Relaxed surfaces of In (P-6m2)

Miller indices refer to the conventional cell with roughly a = 6.6 Å, c = 26.8 Å. A slab's termination, or an adsorbate's site, needn't be the most stable one. Unless it was free, the lattice is the bulk crystal's, which may come from another functional.

A (0001) slab (In37), relaxed in r2SCAN+rVV10 with the first 24 atoms held:
37
Lattice="6.7281 0 0 -3.364 5.8267 0 0 0 37.4885" pbc="T T F"
In 0 1.979 11.542
In -1.65 4.837 11.542
In 1.65 4.837 11.542
In 3.364 1.942 11.885
In 0 0 14.122
In -1.621 2.949 14.279
In 1.621 2.949 14.279
In 0 5.756 14.279
In 1.673 0.966 16.815
In 5.055 0.966 16.815
In 3.364 3.894 16.815
In 0 3.884 16.994
In 0 1.89 19.517
In 3.364 1.942 19.517
In -1.727 4.882 19.517
In 1.727 4.882 19.517
In 0 3.884 22.039
In 1.673 0.966 22.218
In 5.055 0.966 22.218
In 3.364 3.894 22.218
In -1.621 2.949 24.754
In 1.621 2.949 24.754
In 0 5.756 24.754
In 0 0 24.911
In 0 0 6.931
In 0 3.884 8.798
In 1.802 1.04 9.13
In 4.926 1.04 9.13
In 3.364 3.746 9.13
In 3.364 1.942 27.265
In 0 1.97 27.379
In -1.658 4.842 27.379
In 1.658 4.842 27.379
In 1.694 0.978 29.96
In 5.034 0.978 29.96
In 0 3.884 30.022
In 3.364 3.87 29.96

A (0001) slab (In74), relaxed in r2SCAN+rVV10 with the first 56 atoms held:
74
Lattice="6.7281 0 0 0 11.6534 0 0 0 39.0332" pbc="T T F"
In 0 1.979 11.542
In 1.65 4.837 11.542
In 5.078 4.837 11.542
In 3.364 7.806 11.542
In 1.714 10.664 11.542
In 5.014 10.664 11.542
In 3.364 1.942 11.885
In 0 7.769 11.885
In 0 0 14.122
In 3.364 5.827 14.122
In 1.621 2.949 14.279
In 5.107 2.949 14.279
In 0 5.756 14.279
In 1.743 8.775 14.279
In 4.985 8.775 14.279
In 3.364 11.583 14.279
In 1.673 0.966 16.815
In 5.055 0.966 16.815
In 3.364 3.894 16.815
In 1.691 6.793 16.815
In 5.037 6.793 16.815
In 0 9.721 16.815
In 0 3.884 16.994
In 3.364 9.711 16.994
In 0 1.89 19.517
In 3.364 1.942 19.517
In 1.727 4.882 19.517
In 5.001 4.882 19.517
In 3.364 7.717 19.517
In 0 7.769 19.517
In 1.637 10.708 19.517
In 5.091 10.708 19.517
In 0 3.884 22.039
In 3.364 9.711 22.039
In 1.673 0.966 22.218
In 5.055 0.966 22.218
In 3.364 3.894 22.218
In 1.691 6.793 22.218
In 5.037 6.793 22.218
In 0 9.721 22.218
In 1.621 2.949 24.754
In 5.107 2.949 24.754
In 0 5.756 24.754
In 1.743 8.775 24.754
In 4.985 8.775 24.754
In 3.364 11.583 24.754
In 0 0 24.911
In 3.364 5.827 24.911
In 3.364 1.942 27.148
In 0 7.769 27.148
In 0 1.979 27.491
In 1.65 4.837 27.491
In 5.078 4.837 27.491
In 3.364 7.806 27.491
In 1.714 10.664 27.491
In 5.014 10.664 27.491
In 0 11.38 7.248
In 0 3.945 8.826
In 3.364 9.822 8.763
In 3.364 3.97 8.936
In 1.765 6.712 8.934
In 4.963 6.712 8.934
In 1.826 1.22 9.1
In 4.902 1.22 9.1
In 0 9.187 9.185
In 3.364 3.36 29.848
In 1.538 7.046 29.933
In 5.19 7.046 29.933
In 1.599 0.885 30.099
In 5.129 0.885 30.099
In 0 9.797 30.097
In 3.364 9.771 30.207
In 0 3.995 30.27
In 3.364 5.553 31.785

A (10-19) slab (In185), relaxed in r2SCAN+rVV10 with the first 65 atoms held:
185
Lattice="6.7281 0 0 3.364 57.9631 0 0 0 26.5957" pbc="T T F"
In 5.014 32.573 11.133
In 8.442 32.573 11.133
In 3.364 18.647 11.151
In 6.728 44.51 11.341
In 6.728 57.354 11.265
In 1.743 4.887 11.48
In 4.985 4.887 11.48
In 6.728 25.235 11.464
In 3.364 44.577 11.507
In 3.364 10.268 11.592
In 6.728 21.063 11.721
In 6.728 10.448 11.887
In 3.364 25.239 11.917
In 5.107 37.302 11.932
In 8.349 37.302 11.932
In 1.518 15.922 11.979
In 5.21 15.922 11.979
In 3.364 49.166 12.135
In 6.728 49.118 12.157
In 3.364 29.987 12.351
In 5.037 54.705 12.512
In 8.419 54.705 12.512
In 5.037 41.86 12.589
In 8.419 41.86 12.589
In 6.728 30.1 12.677
In 6.728 2.156 12.766
In 3.364 2.287 12.878
In 1.846 22.86 13.037
In 4.882 22.86 13.037
In 6.728 34.567 13.046
In 1.714 7.762 13.152
In 5.014 7.762 13.152
In 3.364 34.571 13.218
In 3.364 13.029 13.341
In 5.091 46.554 13.364
In 8.365 46.554 13.364
In 6.728 13.376 13.633
In 1.65 27.301 13.616
In 5.078 27.301 13.616
In 6.728 51.997 13.589
In 3.364 52.083 13.747
In 3.364 39.238 13.823
In 3.364 19.964 13.946
In 6.728 39.305 13.989
In 4.985 57.579 13.962
In 8.471 57.579 13.962
In 6.728 4.997 14.075
In 3.364 15.791 14.203
In 3.364 5.176 14.369
In 6.728 19.968 14.399
In 4.985 32.03 14.414
In 8.471 32.03 14.414
In 1.846 10.65 14.461
In 4.882 10.65 14.461
In 3.364 43.847 14.639
In 6.728 43.894 14.617
In 6.728 24.716 14.833
In 5.055 49.433 14.994
In 8.402 49.433 14.994
In 5.055 36.589 15.071
In 8.402 36.589 15.071
In 3.364 24.828 15.159
In 6.728 54.848 15.248
In 3.364 54.978 15.36
In 3.364 29.296 15.528
In 3.369 1.847 7.479
In 6.729 1.938 7.519
In 3.364 40.384 7.613
In 6.73 40.375 7.636
In 1.655 7.506 7.731
In 5.061 7.502 7.729
In 6.721 12.702 7.755
In 3.357 12.85 7.831
In 5.03 52.27 7.959
In 8.355 52.277 7.962
In 5.025 33.226 8.064
In 8.45 33.213 8.063
In 1.701 17.805 8.191
In 5.018 17.867 8.208
In 6.719 45.041 8.25
In 3.354 45.012 8.376
In 5.055 57.115 8.487
In 8.398 57.102 8.488
In 3.361 4.784 8.552
In 6.724 4.854 8.75
In 5.03 10.332 8.85
In 5.048 37.814 8.761
In 8.434 37.811 8.756
In 1.675 10.334 8.858
In 3.375 26.313 8.907
In 6.695 15.394 9.021
In 3.346 49.661 8.997
In 6.712 49.68 9.054
In 1.704 20.64 9.165
In 4.86 20.685 9.25
In 3.369 30.478 9.151
In 6.636 23.168 9.294
In 6.73 30.618 9.28
In 3.365 15.47 9.432
In 3.225 23.346 9.45
In 5.037 42.472 9.367
In 8.41 42.475 9.36
In 3.351 54.462 9.635
In 6.712 54.494 9.692
In 6.736 35.299 9.855
In 3.366 35.313 10.03
In 5.049 47.136 10.034
In 8.402 47.136 10.033
In 5.02 2.046 10.175
In 1.707 2.053 10.172
In 3.353 7.451 10.426
In 6.715 7.653 10.494
In 5.189 28.071 10.531
In 8.267 28.063 10.53
In 1.623 13.009 10.71
In 5.092 12.993 10.716
In 3.366 39.847 10.74
In 6.734 39.854 10.773
In 6.73 18.297 10.959
In 5.009 51.811 11.028
In 8.453 51.806 11.028
In 3.362 57.282 11.197
In 1.673 2.462 15.544
In 5.068 2.459 15.54
In 1.743 17.882 15.601
In 5.021 17.852 15.577
In 6.732 29.248 15.615
In 5.003 41.274 15.62
In 8.455 41.275 15.62
In 6.73 7.671 15.686
In 3.354 7.945 15.762
In 3.364 46.801 15.981
In 6.771 15.372 16.122
In 1.762 22.053 16.098
In 5.034 22.061 16.105
In 6.734 46.791 16.05
In 6.733 33.882 16.377
In 5.083 52.26 16.408
In 8.384 52.259 16.407
In 3.378 33.849 16.602
In 6.73 57.686 16.579
In 1.617 12.741 16.743
In 5.131 12.788 16.69
In 3.368 57.797 16.671
In 1.656 26.745 17.001
In 5.049 26.75 16.998
In 5.127 5.221 17.146
In 3.377 38.57 17.089
In 1.725 5.223 17.168
In 3.347 15.137 17.169
In 6.749 38.608 17.183
In 6.721 10.232 17.342
In 5.06 31.306 17.529
In 8.382 31.314 17.53
In 5.026 44.21 17.479
In 8.42 44.209 17.482
In 3.4 10.36 17.614
In 6.746 19.75 17.708
In 3.408 19.62 17.805
In 3.37 49.647 17.843
In 6.737 24.188 17.937
In 6.735 49.625 17.864
In 5.063 55.023 18.137
In 8.387 55.024 18.138
In 3.379 24.245 18.221
In 5.094 35.991 18.18
In 8.404 35.981 18.174
In 6.727 41.542 18.234
In 3.38 2.59 18.28
In 3.362 41.46 18.327
In 6.742 2.644 18.371
In 5.166 17.116 18.644
In 1.615 17.157 18.678
In 3.461 7.416 18.796
In 6.819 7.476 18.807
In 6.717 28.825 18.799
In 3.35 28.856 18.754
In 5.018 47.048 18.768
In 8.446 47.047 18.77
In 3.366 52.428 19.166
In 6.73 52.398 19.221
In 5.074 57.911 19.321
In 8.389 57.906 19.32
In 1.665 21.851 19.361
In 5.104 21.855 19.39

A (0001) slab (In37), relaxed in r2SCAN+rVV10 with the first 21 atoms held:
37
Lattice="6.7281 0 0 -3.364 5.8267 0 0 0 36.497" pbc="T T F"
In 0 3.884 12.394
In 1.673 0.966 12.573
In 5.055 0.966 12.573
In 3.364 3.894 12.573
In -1.621 2.949 15.109
In 1.621 2.949 15.109
In 0 5.756 15.109
In 0 0 15.266
In 3.364 1.942 17.503
In 0 1.979 17.846
In -1.65 4.837 17.846
In 1.65 4.837 17.846
In 1.846 1.066 20.261
In 4.882 1.066 20.261
In 3.364 3.695 20.261
In 0 3.884 20.673
In 0 0 22.218
In 0 3.884 23.763
In 1.846 1.066 24.175
In 4.882 1.066 24.175
In 3.364 3.695 24.175
In 1.692 0.977 7.296
In 5.036 0.977 7.296
In 3.364 3.872 7.296
In 0 3.884 7.356
In 0 1.911 9.932
In -1.709 4.871 9.932
In 1.709 4.871 9.932
In 3.364 1.942 9.99
In 0 1.966 26.565
In -1.661 4.844 26.565
In 1.661 4.844 26.565
In 3.364 1.942 26.851
In 0 0 29.194
In -1.652 2.931 29.291
In 1.652 2.931 29.291
In 0 5.792 29.291
